Relaxed structures from a DFT study of an adlayer of CH2CHCH2 on Co/Si-terminated CoSi(100)

They can include metastable forms and reference structures, such as a clean host or a free molecule. Learned potentials proposed many of the starting structures, and made any amorphous part.

A slab (C18Co48H30Si48), relaxed in rev-vdW-DF2 with the first 48 atoms held:
144
Lattice="12.4992 0 0 -3.1248 9.3744 0 0 0 27.5" pbc="T T F"
Co 0 2.219 6
Co 6.25 2.219 6
Co 3.125 5.344 6
Co 9.374 5.344 6
Co 0 8.469 6
Co 6.25 8.469 6
Si 0.983 0 6.055
Si 7.232 0 6.055
Si 4.107 3.125 6.055
Si 10.357 3.125 6.055
Si 0.983 6.25 6.055
Si 7.232 6.25 6.055
Si 4.687 0.58 6.874
Si 10.937 0.58 6.874
Co 2.468 1.562 6.929
Co 8.718 1.562 6.929
Si 1.562 3.704 6.874
Si 7.812 3.704 6.874
Co -0.657 4.687 6.929
Co 5.593 4.687 6.929
Si -1.562 6.829 6.874
Si 4.687 6.829 6.874
Co 2.468 7.812 6.929
Co 8.718 7.812 6.929
Co 4.687 2.468 8.21
Co 10.937 2.468 8.21
Co 1.562 5.593 8.21
Co 7.812 5.593 8.21
Co -1.562 8.718 8.21
Co 4.687 8.718 8.21
Si 0.58 1.562 8.264
Si 6.829 1.562 8.264
Si 3.704 4.687 8.264
Si 9.954 4.687 8.264
Si 0.58 7.812 8.264
Si 6.829 7.812 8.264
Co 5.344 0 9.138
Co 11.594 0 9.138
Si 3.125 0.983 9.084
Si 9.374 0.983 9.084
Co 2.219 3.125 9.138
Co 8.469 3.125 9.138
Si 0 4.107 9.084
Si 6.25 4.107 9.084
Co -0.906 6.25 9.138
Co 5.344 6.25 9.138
Si 3.125 7.232 9.084
Si 9.374 7.232 9.084
Co 0.021 2.237 10.408
Co 6.271 2.237 10.408
Co 3.146 5.362 10.408
Co 9.396 5.362 10.408
Co 0.021 8.487 10.409
Co 6.271 8.487 10.409
Si 4.108 3.123 10.489
Si 10.358 3.123 10.489
Si 0.983 6.248 10.489
Si 7.233 6.248 10.489
Si -2.142 9.372 10.489
Si 4.108 9.372 10.489
Si 4.71 0.554 11.309
Si 10.96 0.554 11.309
Si 1.586 3.679 11.309
Si 7.835 3.679 11.309
Si -1.539 6.803 11.309
Si 4.711 6.803 11.309
Co 2.471 1.529 11.37
Co 8.72 1.529 11.37
Co -0.654 4.654 11.37
Co 5.596 4.654 11.37
Co 2.471 7.779 11.37
Co 8.721 7.779 11.37
Co 4.723 2.44 12.552
Co 10.973 2.44 12.552
Co 1.598 5.565 12.552
Co 7.848 5.565 12.552
Co -1.526 8.69 12.552
Co 4.723 8.69 12.552
Si 0.602 1.542 12.831
Si 6.852 1.542 12.831
Si 3.727 4.667 12.831
Si 9.977 4.667 12.831
Si 0.602 7.792 12.831
Si 6.852 7.792 12.831
Co 2.269 3.044 13.464
Co 8.518 3.044 13.464
Co -0.856 6.168 13.463
Co 5.394 6.168 13.463
Co 2.269 9.293 13.463
Co 8.519 9.293 13.463
Si 3.258 0.861 13.58
Si 9.508 0.861 13.58
Si 0.134 3.986 13.579
Si 6.383 3.986 13.579
Si 3.259 7.11 13.579
Si 9.508 7.11 13.579
C 2.693 0.931 15.42
C 8.943 0.931 15.42
C 1.909 2.195 15.358
C 8.159 2.195 15.358
C -0.438 4.051 15.417
C 5.812 4.051 15.417
C -1.217 5.318 15.356
C 5.033 5.318 15.356
C 2.689 7.176 15.418
C 8.939 7.176 15.418
C 1.91 8.443 15.357
C 8.159 8.443 15.357
C 5.719 0.283 15.454
C 11.969 0.283 15.454
C 2.587 3.413 15.455
C 8.837 3.413 15.455
C -0.534 6.534 15.454
C 5.716 6.534 15.454
H 0.848 2.156 15.573
H 7.097 2.156 15.573
H 3.972 5.284 15.573
H 10.222 5.284 15.573
H 0.849 8.409 15.577
H 7.099 8.409 15.577
H 2.115 0.044 15.698
H 8.365 0.044 15.698
H 0.518 0.221 15.707
H 6.768 0.221 15.707
H -1.022 3.165 15.682
H 5.228 3.165 15.682
H 3.635 3.357 15.714
H 9.884 3.357 15.714
H 2.108 6.29 15.687
H 8.357 6.29 15.687
H 0.514 6.474 15.71
H 6.764 6.474 15.71
H 5.223 1.188 15.794
H 11.473 1.188 15.794
H 2.085 4.316 15.791
H 8.335 4.316 15.791
H -1.033 7.438 15.792
H 5.217 7.438 15.792
H 3.514 1.025 16.14
H 9.764 1.025 16.14
H 0.377 4.136 16.145
H 6.627 4.136 16.145
H 3.507 7.264 16.142
H 9.757 7.264 16.142

A slab (C18Co48H30Si48), relaxed in rev-vdW-DF2 with the first 48 atoms held:
144
Lattice="12.4992 0 0 -3.1248 9.3744 0 0 0 27.5" pbc="T T F"
Co 0 2.219 6
Co 6.25 2.219 6
Co 3.125 5.344 6
Co 9.374 5.344 6
Co 0 8.469 6
Co 6.25 8.469 6
Si 0.983 0 6.055
Si 7.232 0 6.055
Si 4.107 3.125 6.055
Si 10.357 3.125 6.055
Si 0.983 6.25 6.055
Si 7.232 6.25 6.055
Si 4.687 0.58 6.874
Si 10.937 0.58 6.874
Co 2.468 1.562 6.929
Co 8.718 1.562 6.929
Si 1.562 3.704 6.874
Si 7.812 3.704 6.874
Co -0.657 4.687 6.929
Co 5.593 4.687 6.929
Si -1.562 6.829 6.874
Si 4.687 6.829 6.874
Co 2.468 7.812 6.929
Co 8.718 7.812 6.929
Co 4.687 2.468 8.21
Co 10.937 2.468 8.21
Co 1.562 5.593 8.21
Co 7.812 5.593 8.21
Co -1.562 8.718 8.21
Co 4.687 8.718 8.21
Si 0.58 1.562 8.264
Si 6.829 1.562 8.264
Si 3.704 4.687 8.264
Si 9.954 4.687 8.264
Si 0.58 7.812 8.264
Si 6.829 7.812 8.264
Co 5.344 0 9.138
Co 11.594 0 9.138
Si 3.125 0.983 9.084
Si 9.374 0.983 9.084
Co 2.219 3.125 9.138
Co 8.469 3.125 9.138
Si 0 4.107 9.084
Si 6.25 4.107 9.084
Co -0.906 6.25 9.138
Co 5.344 6.25 9.138
Si 3.125 7.232 9.084
Si 9.374 7.232 9.084
Co 0.017 2.232 10.412
Co 6.267 2.233 10.412
Co 3.142 5.357 10.412
Co 9.392 5.357 10.412
Co 0.018 8.482 10.412
Co 6.267 8.482 10.412
Si 4.107 3.119 10.492
Si 10.357 3.119 10.492
Si 0.982 6.244 10.492
Si 7.232 6.244 10.492
Si -2.142 9.369 10.492
Si 4.107 9.369 10.492
Si 4.701 0.542 11.329
Si 10.951 0.542 11.33
Co 2.475 1.531 11.344
Co 8.725 1.531 11.344
Si 1.576 3.667 11.329
Si 7.826 3.667 11.33
Co -0.65 4.655 11.344
Co 5.6 4.656 11.344
Si -1.549 6.792 11.33
Si 4.701 6.792 11.33
Co 2.475 7.781 11.344
Co 8.725 7.781 11.344
Co 4.721 2.43 12.565
Co 10.971 2.43 12.567
Co 1.596 5.554 12.565
Co 7.846 5.555 12.566
Co -1.528 8.679 12.566
Co 4.721 8.68 12.566
Si 0.604 1.539 12.828
Si 6.854 1.539 12.829
Si 3.729 4.664 12.828
Si 9.979 4.663 12.829
Si 0.604 7.788 12.829
Si 6.854 7.789 12.829
Co 2.305 2.99 13.46
Co 8.554 2.99 13.461
Co -0.82 6.114 13.46
Co 5.429 6.116 13.46
Co 2.304 9.24 13.46
Co 8.554 9.239 13.46
Si 3.192 0.871 13.631
Si 9.443 0.872 13.634
Si 0.068 3.996 13.632
Si 6.316 3.997 13.631
Si 3.191 7.121 13.631
Si 9.443 7.121 13.633
C 5.87 0.44 15.37
C 12.124 0.44 15.369
C 1.545 2.862 15.443
C 7.791 2.865 15.444
C 2.748 3.564 15.369
C 8.992 3.569 15.37
C -1.58 5.986 15.444
C 4.668 5.99 15.443
C -0.377 6.687 15.37
C 5.869 6.695 15.369
C 1.543 9.111 15.442
C 7.795 9.114 15.445
C 3.393 0.505 15.523
C 9.647 0.511 15.528
H -0.441 1.51 15.485
H 5.803 1.51 15.485
C 0.27 3.631 15.525
C 6.516 3.633 15.524
H 2.682 4.634 15.484
H 8.923 4.639 15.484
C 3.392 6.756 15.524
C 9.645 6.757 15.527
H -0.443 7.757 15.487
H 5.799 7.765 15.482
H 3.692 3.116 15.665
H 9.937 3.123 15.669
H 0.567 6.238 15.666
H 6.814 6.249 15.666
H -2.556 9.365 15.665
H 3.69 9.367 15.666
H 1.544 1.825 15.756
H 7.791 1.828 15.759
H -1.583 4.949 15.757
H 4.668 4.953 15.758
H 1.542 8.074 15.755
H 7.792 8.077 15.758
H -0.556 3.083 15.996
H 5.69 3.086 15.995
H 2.566 6.208 15.994
H 8.819 6.213 16
H -0.557 9.332 15.993
H 5.697 9.341 16.004
H 3.543 1.416 16.114
H 9.8 1.426 16.112
H 0.42 4.542 16.114
H 6.665 4.546 16.112
H 3.54 7.668 16.113
H 9.798 7.67 16.114

A slab (C21Co48H35Si48), relaxed in rev-vdW-DF2 with the first 48 atoms held:
152
Lattice="12.4992 0 0 -3.1248 9.3744 0 0 0 27.5" pbc="T T F"
Co 0 2.219 6
Co 6.25 2.219 6
Co 3.125 5.344 6
Co 9.374 5.344 6
Co 0 8.469 6
Co 6.25 8.469 6
Si 0.983 0 6.055
Si 7.232 0 6.055
Si 4.107 3.125 6.055
Si 10.357 3.125 6.055
Si 0.983 6.25 6.055
Si 7.232 6.25 6.055
Si 4.687 0.58 6.874
Si 10.937 0.58 6.874
Co 2.468 1.562 6.929
Co 8.718 1.562 6.929
Si 1.562 3.704 6.874
Si 7.812 3.704 6.874
Co -0.657 4.687 6.929
Co 5.593 4.687 6.929
Si -1.562 6.829 6.874
Si 4.687 6.829 6.874
Co 2.468 7.812 6.929
Co 8.718 7.812 6.929
Co 4.687 2.468 8.21
Co 10.937 2.468 8.21
Co 1.562 5.593 8.21
Co 7.812 5.593 8.21
Co -1.562 8.718 8.21
Co 4.687 8.718 8.21
Si 0.58 1.562 8.264
Si 6.829 1.562 8.264
Si 3.704 4.687 8.264
Si 9.954 4.687 8.264
Si 0.58 7.812 8.264
Si 6.829 7.812 8.264
Co 5.344 0 9.138
Co 11.594 0 9.138
Si 3.125 0.983 9.084
Si 9.374 0.983 9.084
Co 2.219 3.125 9.138
Co 8.469 3.125 9.138
Si 0 4.107 9.084
Si 6.25 4.107 9.084
Co -0.906 6.25 9.138
Co 5.344 6.25 9.138
Si 3.125 7.232 9.084
Si 9.374 7.232 9.084
Co 0.006 2.226 10.408
Co 6.279 2.224 10.406
Co 3.138 5.361 10.402
Co 9.41 5.368 10.418
Co 0.018 8.466 10.422
Co 6.265 8.49 10.429
Si 4.107 3.121 10.467
Si 10.355 3.121 10.494
Si 0.98 6.237 10.494
Si 7.239 6.276 10.465
Si -2.141 9.36 10.493
Si 4.111 9.364 10.507
Si 10.951 0.546 11.327
Si 4.709 0.552 11.306
Co 2.495 1.504 11.327
Si 1.572 3.667 11.299
Si 7.837 3.686 11.293
Co 5.58 4.693 11.293
Si -1.513 6.806 11.328
Co 2.48 7.784 11.333
Co 8.708 1.539 11.406
Co -0.647 4.648 11.387
Si 4.688 6.799 11.36
Co 8.745 7.77 11.396
Co 4.735 2.462 12.534
Co 7.857 5.589 12.506
Co 10.932 2.438 12.566
Co 1.586 5.557 12.558
Co -1.511 8.728 12.589
Co 4.7 8.669 12.605
Si 6.849 1.51 12.815
Si 0.564 1.559 12.769
Si 3.719 4.667 12.789
Si 9.982 4.664 12.821
Si 0.626 7.824 12.812
Si 6.826 7.789 12.852
Co 2.257 3.013 13.365
Si 6.314 4.037 13.364
Co 8.4 3.125 13.516
Co -0.758 6.189 13.488
Co 2.253 9.278 13.512
Co 8.539 9.263 13.461
Si 3.294 0.94 13.631
Si 9.5 0.875 13.638
Co 5.417 6.086 13.555
Si 9.599 7.076 13.592
Si 0.155 3.958 13.69
Si 3.092 7.17 13.654
H 2.061 2.809 15.02
H 0.59 7.659 15.164
C 2.788 1.897 15.27
H 2.407 5.433 15.277
H 8.029 6.303 15.278
C 8.821 7.051 15.329
H 0.839 0.027 15.438
C 12.263 0.181 15.415
C 8.128 2.317 15.441
C 3.089 6.286 15.374
C -0.082 6.817 15.385
C 8.293 8.441 15.423
C 5.669 0.107 15.54
H 5.565 1.197 15.476
C 9.063 1.159 15.51
H 11.289 2.879 15.465
H 4.653 3.002 15.486
C -0.522 3.735 15.518
C 8.495 3.662 15.536
C 4.501 5.827 15.47
C 5.543 6.75 15.525
H 7.076 2.08 15.602
H 0.553 5.964 15.635
H 5.298 7.811 15.565
H -1.16 4.621 15.679
H 3.599 9.22 15.695
H 11.929 1.132 15.818
H 9.509 3.955 15.805
H 7.726 4.388 15.804
H 4.687 4.821 15.841
H 7.273 8.574 15.78
H 2.09 1.333 15.902
H 8.605 0.3 16.02
H 9.989 1.416 16.046
H 6.476 6.462 16.003
C 3.859 2.531 16.079
H 9.523 6.77 16.124
H 2.774 6.903 16.226
C -0.895 7.203 16.54
H -1.371 8.187 16.489
C 0.418 3.594 16.67
H 1.326 4.21 16.67
C 1.749 9.035 16.686
H 0.678 9.251 16.67
C 3.907 2.591 17.415
C 0.205 2.807 17.732
C -1.042 6.525 17.695
H -0.686 2.179 17.821
C 2.244 8.46 17.798
H 4.737 3.077 17.931
H -0.588 5.548 17.864
H 3.312 8.249 17.907
H 3.138 2.129 18.038
H -1.622 6.95 18.518
H 0.91 2.777 18.565
H 1.596 8.193 18.634

A slab (C21Co48H35Si48), relaxed in rev-vdW-DF2 with the first 48 atoms held:
152
Lattice="12.4992 0 0 -3.1248 9.3744 0 0 0 27.5" pbc="T T F"
Co 0 2.219 6
Co 6.25 2.219 6
Co 3.125 5.344 6
Co 9.374 5.344 6
Co 0 8.469 6
Co 6.25 8.469 6
Si 0.983 0 6.055
Si 7.232 0 6.055
Si 4.107 3.125 6.055
Si 10.357 3.125 6.055
Si 0.983 6.25 6.055
Si 7.232 6.25 6.055
Si 4.687 0.58 6.874
Si 10.937 0.58 6.874
Co 2.468 1.562 6.929
Co 8.718 1.562 6.929
Si 1.562 3.704 6.874
Si 7.812 3.704 6.874
Co -0.657 4.687 6.929
Co 5.593 4.687 6.929
Si -1.562 6.829 6.874
Si 4.687 6.829 6.874
Co 2.468 7.812 6.929
Co 8.718 7.812 6.929
Co 4.687 2.468 8.21
Co 10.937 2.468 8.21
Co 1.562 5.593 8.21
Co 7.812 5.593 8.21
Co -1.562 8.718 8.21
Co 4.687 8.718 8.21
Si 0.58 1.562 8.264
Si 6.829 1.562 8.264
Si 3.704 4.687 8.264
Si 9.954 4.687 8.264
Si 0.58 7.812 8.264
Si 6.829 7.812 8.264
Co 5.344 0 9.138
Co 11.594 0 9.138
Si 3.125 0.983 9.084
Si 9.374 0.983 9.084
Co 2.219 3.125 9.138
Co 8.469 3.125 9.138
Si 0 4.107 9.084
Si 6.25 4.107 9.084
Co -0.906 6.25 9.138
Co 5.344 6.25 9.138
Si 3.125 7.232 9.084
Si 9.374 7.232 9.084
Co 0.013 2.223 10.406
Co 6.269 2.235 10.409
Co 3.139 5.361 10.409
Co 9.399 5.361 10.408
Co 0.022 8.483 10.411
Co 6.27 8.489 10.414
Si 7.237 0.001 10.489
Si 4.098 3.124 10.489
Si 10.358 3.121 10.492
Si 0.984 6.233 10.491
Si 7.23 6.247 10.488
Si -2.143 9.369 10.484
Si 4.713 0.555 11.304
Si 10.962 0.55 11.317
Si 1.551 3.676 11.321
Si 7.832 3.675 11.301
Co -0.649 4.653 11.331
Si -1.523 6.791 11.308
Si 4.71 6.807 11.313
Co 2.466 1.531 11.369
Co 8.723 1.537 11.381
Co 5.582 4.654 11.371
Co 2.482 7.775 11.36
Co 8.729 7.752 11.39
Co 4.708 2.436 12.548
Co 7.842 5.537 12.533
Co -1.522 8.698 12.544
Co 10.966 2.451 12.566
Co 1.582 5.556 12.569
Co 4.716 8.705 12.561
Si 6.843 1.547 12.824
Si 0.584 1.565 12.824
Si 10.021 4.648 12.846
Si 3.713 4.666 12.813
Si 0.608 7.794 12.76
Si 6.827 7.813 12.816
Co 8.528 9.264 13.444
Co 2.242 3.057 13.462
Co 8.494 3.072 13.466
Co -0.815 6.159 13.491
Co 5.373 6.184 13.475
Si 9.613 7.07 13.548
Co 2.281 9.281 13.454
Si 3.262 0.846 13.582
Si 9.513 0.883 13.618
Si 6.354 3.98 13.577
Si 3.232 7.098 13.582
Si 0.098 4.01 13.766
H 7.892 6.206 14.938
C 8.673 6.932 15.171
H -0.076 7.551 15.216
C 1.938 2.17 15.328
C 4.943 5.302 15.333
C 8.139 8.311 15.307
C 12.128 0.03 15.426
C 5.974 0.246 15.412
C 2.834 1.001 15.448
C 8.249 2.329 15.416
H 11.34 2.714 15.449
C 2.462 3.461 15.442
C 8.746 3.632 15.446
C 5.705 4.022 15.395
C 2.579 7.126 15.397
C 2.024 8.502 15.421
H 7.043 0.09 15.485
C 9.122 1.126 15.501
H 0.884 1.99 15.469
H 3.869 5.253 15.466
H 1.794 6.374 15.498
C 5.576 6.535 15.517
C -0.586 6.649 15.546
H -2.432 9.222 15.496
H 7.194 2.184 15.615
H 5.075 3.142 15.563
C -0.58 3.629 15.624
H -1.289 4.465 15.63
H 7.108 8.439 15.63
H 9.781 3.79 15.693
H 1.848 4.304 15.739
H 8.107 4.461 15.723
H 5.598 1.186 15.812
H 3.485 3.514 15.785
H 0.142 5.874 15.79
H 5.007 7.414 15.813
H 1.018 8.628 15.8
H 2.373 0.133 15.929
H 11.788 0.937 15.912
H 6.593 6.523 15.89
H 8.661 0.28 16.027
H 3.74 1.266 16.01
H 10.055 1.361 16.025
H 9.245 6.563 16.03
H 6.464 4.047 16.185
H 3.303 6.972 16.206
C -1.367 6.998 16.737
H -1.799 8.004 16.742
C 0.023 3.596 16.991
H 0.637 4.451 17.289
H 11.663 1.793 17.759
C -0.209 2.67 17.932
C -1.571 6.299 17.874
H -1.226 5.279 18.028
H -2.125 6.757 18.696
H 0.221 2.768 18.93

A slab (C21Co48H35Si48), relaxed in rev-vdW-DF2 with the first 48 atoms held:
152
Lattice="12.4992 0 0 -3.1248 9.3744 0 0 0 27.5" pbc="T T F"
Co 0 2.219 6
Co 6.25 2.219 6
Co 3.125 5.344 6
Co 9.374 5.344 6
Co 0 8.469 6
Co 6.25 8.469 6
Si 0.983 0 6.055
Si 7.232 0 6.055
Si 4.107 3.125 6.055
Si 10.357 3.125 6.055
Si 0.983 6.25 6.055
Si 7.232 6.25 6.055
Si 4.687 0.58 6.874
Si 10.937 0.58 6.874
Co 2.468 1.562 6.929
Co 8.718 1.562 6.929
Si 1.562 3.704 6.874
Si 7.812 3.704 6.874
Co -0.657 4.687 6.929
Co 5.593 4.687 6.929
Si -1.562 6.829 6.874
Si 4.687 6.829 6.874
Co 2.468 7.812 6.929
Co 8.718 7.812 6.929
Co 4.687 2.468 8.21
Co 10.937 2.468 8.21
Co 1.562 5.593 8.21
Co 7.812 5.593 8.21
Co -1.562 8.718 8.21
Co 4.687 8.718 8.21
Si 0.58 1.562 8.264
Si 6.829 1.562 8.264
Si 3.704 4.687 8.264
Si 9.954 4.687 8.264
Si 0.58 7.812 8.264
Si 6.829 7.812 8.264
Co 5.344 0 9.138
Co 11.594 0 9.138
Si 3.125 0.983 9.084
Si 9.374 0.983 9.084
Co 2.219 3.125 9.138
Co 8.469 3.125 9.138
Si 0 4.107 9.084
Si 6.25 4.107 9.084
Co -0.906 6.25 9.138
Co 5.344 6.25 9.138
Si 3.125 7.232 9.084
Si 9.374 7.232 9.084
Co 0.015 2.228 10.405
Co 6.28 2.241 10.416
Co 3.152 5.364 10.408
Co 9.389 5.36 10.416
Co 0.019 8.47 10.412
Co 6.265 8.486 10.429
Si 7.238 0 10.495
Si 10.351 3.119 10.491
Si 4.117 3.151 10.469
Si 0.988 6.234 10.486
Si 7.223 6.245 10.501
Si -2.147 9.357 10.478
Si 10.968 0.53 11.329
Si 4.713 0.581 11.274
Co 2.462 1.547 11.29
Si 1.582 3.655 11.328
Si 7.816 3.679 11.335
Co -0.643 4.646 11.338
Si -1.526 6.789 11.309
Co 2.467 7.802 11.323
Co 8.723 1.538 11.394
Co 5.585 4.673 11.381
Si 4.691 6.804 11.359
Co 8.73 7.752 11.396
Co 10.978 2.428 12.548
Co 4.736 2.481 12.527
Co 1.601 5.516 12.552
Co 7.828 5.551 12.567
Co -1.536 8.692 12.558
Co 4.686 8.715 12.584
Si 0.588 1.545 12.803
Si 6.846 1.577 12.835
Si 10.008 4.664 12.835
Si 0.62 7.766 12.789
Si 6.824 7.796 12.835
Si 3.731 4.663 12.867
Si 3.204 0.871 13.361
Co 2.317 2.939 13.54
Co 8.559 3.071 13.485
Co -0.793 6.165 13.469
Co 5.354 6.183 13.535
Co 8.571 9.233 13.486
Co 2.167 9.329 13.483
Si 9.532 0.859 13.624
Si 0.079 4.04 13.632
Si 9.544 7.014 13.588
Si 3.078 7.218 13.566
Si 6.379 4.07 13.763
H 5.042 1.35 15.274
H 8.002 6.224 15.341
C 8.795 6.977 15.348
C 9.228 3.627 15.396
C 2.959 6.703 15.392
C -0.483 6.933 15.39
C 5.426 7.003 15.443
H 0.547 7.31 15.398
H -1.134 7.818 15.369
H 5.234 8.07 15.372
C 8.27 8.362 15.413
C 12.282 0.059 15.473
C 5.37 0.336 15.496
C 9.233 1.088 15.522
C 2.47 2.159 15.491
C 8.569 2.402 15.485
C 1.759 3.375 15.473
C 0.274 3.492 15.465
H 4.708 3.65 15.455
H 10.316 3.667 15.452
H 2.166 5.962 15.513
C 4.324 6.159 15.518
H -0.221 2.526 15.569
H 5.966 2.496 15.63
C 5.799 3.57 15.563
H -2.279 9.213 15.568
H 6.455 0.325 15.698
H 1.929 1.24 15.707
H 2.304 4.262 15.8
H 8.714 4.515 15.755
H 7.252 8.516 15.752
H 3.484 2.183 15.889
H 7.556 2.402 15.851
H 6.356 6.722 15.925
H 8.588 0.34 16.001
H 11.969 0.983 15.95
H 4.428 5.19 15.983
H 10.186 1.129 16.062
H 2.782 7.527 16.083
H -0.098 4.197 16.208
H 9.497 6.763 16.16
C -0.741 6.181 16.636
H 0.404 9.284 16.621
H -1.718 5.698 16.749
C 1.497 9.275 16.679
C 6.271 4.156 16.863
H 6.533 5.214 16.915
C 0.11 6.051 17.67
H 1.112 6.48 17.652
C 2.056 8.961 17.864
H 6.13 2.376 18.022
C 6.379 3.441 17.989
H 3.143 8.935 17.992
H -0.182 5.503 18.568
H 1.447 8.726 18.737
H 6.714 3.902 18.92

A slab (C21Co48H35Si48), relaxed in rev-vdW-DF2 with the first 48 atoms held:
152
Lattice="12.4992 0 0 -3.1248 9.3744 0 0 0 27.5" pbc="T T F"
Co 0 2.219 6
Co 6.25 2.219 6
Co 3.125 5.344 6
Co 9.374 5.344 6
Co 0 8.469 6
Co 6.25 8.469 6
Si 0.983 0 6.055
Si 7.232 0 6.055
Si 4.107 3.125 6.055
Si 10.357 3.125 6.055
Si 0.983 6.25 6.055
Si 7.232 6.25 6.055
Si 4.687 0.58 6.874
Si 10.937 0.58 6.874
Co 2.468 1.562 6.929
Co 8.718 1.562 6.929
Si 1.562 3.704 6.874
Si 7.812 3.704 6.874
Co -0.657 4.687 6.929
Co 5.593 4.687 6.929
Si -1.562 6.829 6.874
Si 4.687 6.829 6.874
Co 2.468 7.812 6.929
Co 8.718 7.812 6.929
Co 4.687 2.468 8.21
Co 10.937 2.468 8.21
Co 1.562 5.593 8.21
Co 7.812 5.593 8.21
Co -1.562 8.718 8.21
Co 4.687 8.718 8.21
Si 0.58 1.562 8.264
Si 6.829 1.562 8.264
Si 3.704 4.687 8.264
Si 9.954 4.687 8.264
Si 0.58 7.812 8.264
Si 6.829 7.812 8.264
Co 5.344 0 9.138
Co 11.594 0 9.138
Si 3.125 0.983 9.084
Si 9.374 0.983 9.084
Co 2.219 3.125 9.138
Co 8.469 3.125 9.138
Si 0 4.107 9.084
Si 6.25 4.107 9.084
Co -0.906 6.25 9.138
Co 5.344 6.25 9.138
Si 3.125 7.232 9.084
Si 9.374 7.232 9.084
Co 0.018 2.229 10.412
Co 6.278 2.229 10.409
Co 3.14 5.348 10.409
Co 9.388 5.356 10.415
Co 0.015 8.473 10.415
Co 6.267 8.483 10.433
Si 7.245 0.013 10.476
Si 4.117 3.133 10.468
Si 10.354 3.122 10.489
Si 0.983 6.232 10.489
Si 7.226 6.245 10.497
Si -2.146 9.363 10.492
Si 10.971 0.537 11.332
Si 4.718 0.564 11.288
Co 2.467 1.549 11.321
Si 1.574 3.66 11.335
Si 7.808 3.691 11.314
Co -0.645 4.659 11.347
Si -1.534 6.803 11.31
Si 4.688 6.817 11.316
Co 2.477 7.804 11.287
Co 8.727 1.55 11.382
Co 5.578 4.669 11.361
Co 8.732 7.752 11.41
Co 4.732 2.451 12.538
Co 10.969 2.438 12.552
Co 1.601 5.542 12.584
Co 7.787 5.557 12.573
Co -1.527 8.7 12.577
Co 4.705 8.751 12.569
Si 0.586 1.547 12.829
Si 6.844 1.564 12.82
Si 3.71 4.601 12.794
Si 9.984 4.674 12.825
Si 0.633 7.772 12.794
Si 6.804 7.804 12.804
Si 3.246 0.871 13.416
Si 3.149 7.18 13.445
Co 8.507 3.095 13.461
Co -0.808 6.182 13.475
Co 5.21 6.23 13.505
Co 8.566 9.238 13.488
Co 2.237 9.253 13.524
Si 9.531 0.885 13.629
Co 2.286 2.943 13.58
Si 0.035 4.024 13.611
Si 9.541 7.02 13.609
Si 6.327 4.037 13.69
H 7.718 6.372 15.188
H 0.069 7.847 15.205
C 4.029 6.579 15.278
C 8.636 6.963 15.304
H 5.678 1.219 15.447
C 8.454 2.425 15.444
C 9.037 3.691 15.384
H 4.646 4.253 15.435
C -0.203 6.802 15.407
H 5.567 8.094 15.421
H -2.168 9.138 15.442
C 12.398 0.029 15.458
C 5.701 0.128 15.527
C 9.245 1.182 15.523
H 5.354 2.689 15.52
C 0.171 3.613 15.483
C 1.664 3.553 15.501
C 5.617 3.754 15.507
H 10.117 3.795 15.509
H 0.731 6.241 15.542
H 3.085 7.164 15.461
C 8.302 8.403 15.455
C 2.419 2.373 15.605
H 7.415 2.333 15.741
H -0.294 2.641 15.666
H 2.164 4.507 15.695
H 8.461 4.556 15.691
H 3.773 5.607 15.715
H 3.61 9.203 15.74
H 12.169 0.979 15.935
H 1.912 1.446 15.871
H 3.45 2.441 15.949
H 7.324 8.652 15.854
H 10.232 1.365 15.973
C 5.11 7.288 15.992
H 8.719 0.412 16.097
H -0.265 4.362 16.148
H 9.234 6.536 16.12
H 3.764 0.064 16.552
C -0.998 6.795 16.64
C 1.674 9.074 16.601
H -1.779 7.556 16.712
C 6.269 4.102 16.805
H 6.778 5.066 16.873
C 5.503 7.066 17.256
H 6.301 7.659 17.709
C 2.024 8.322 17.661
H 0.012 5.327 17.836
C -0.796 6.057 17.751
H 3.045 7.954 17.783
H 5.728 2.347 17.886
C 6.222 3.324 17.892
H 5.049 6.292 17.876
H 1.301 8.064 18.435
H -1.418 6.199 18.637
H 6.694 3.631 18.828
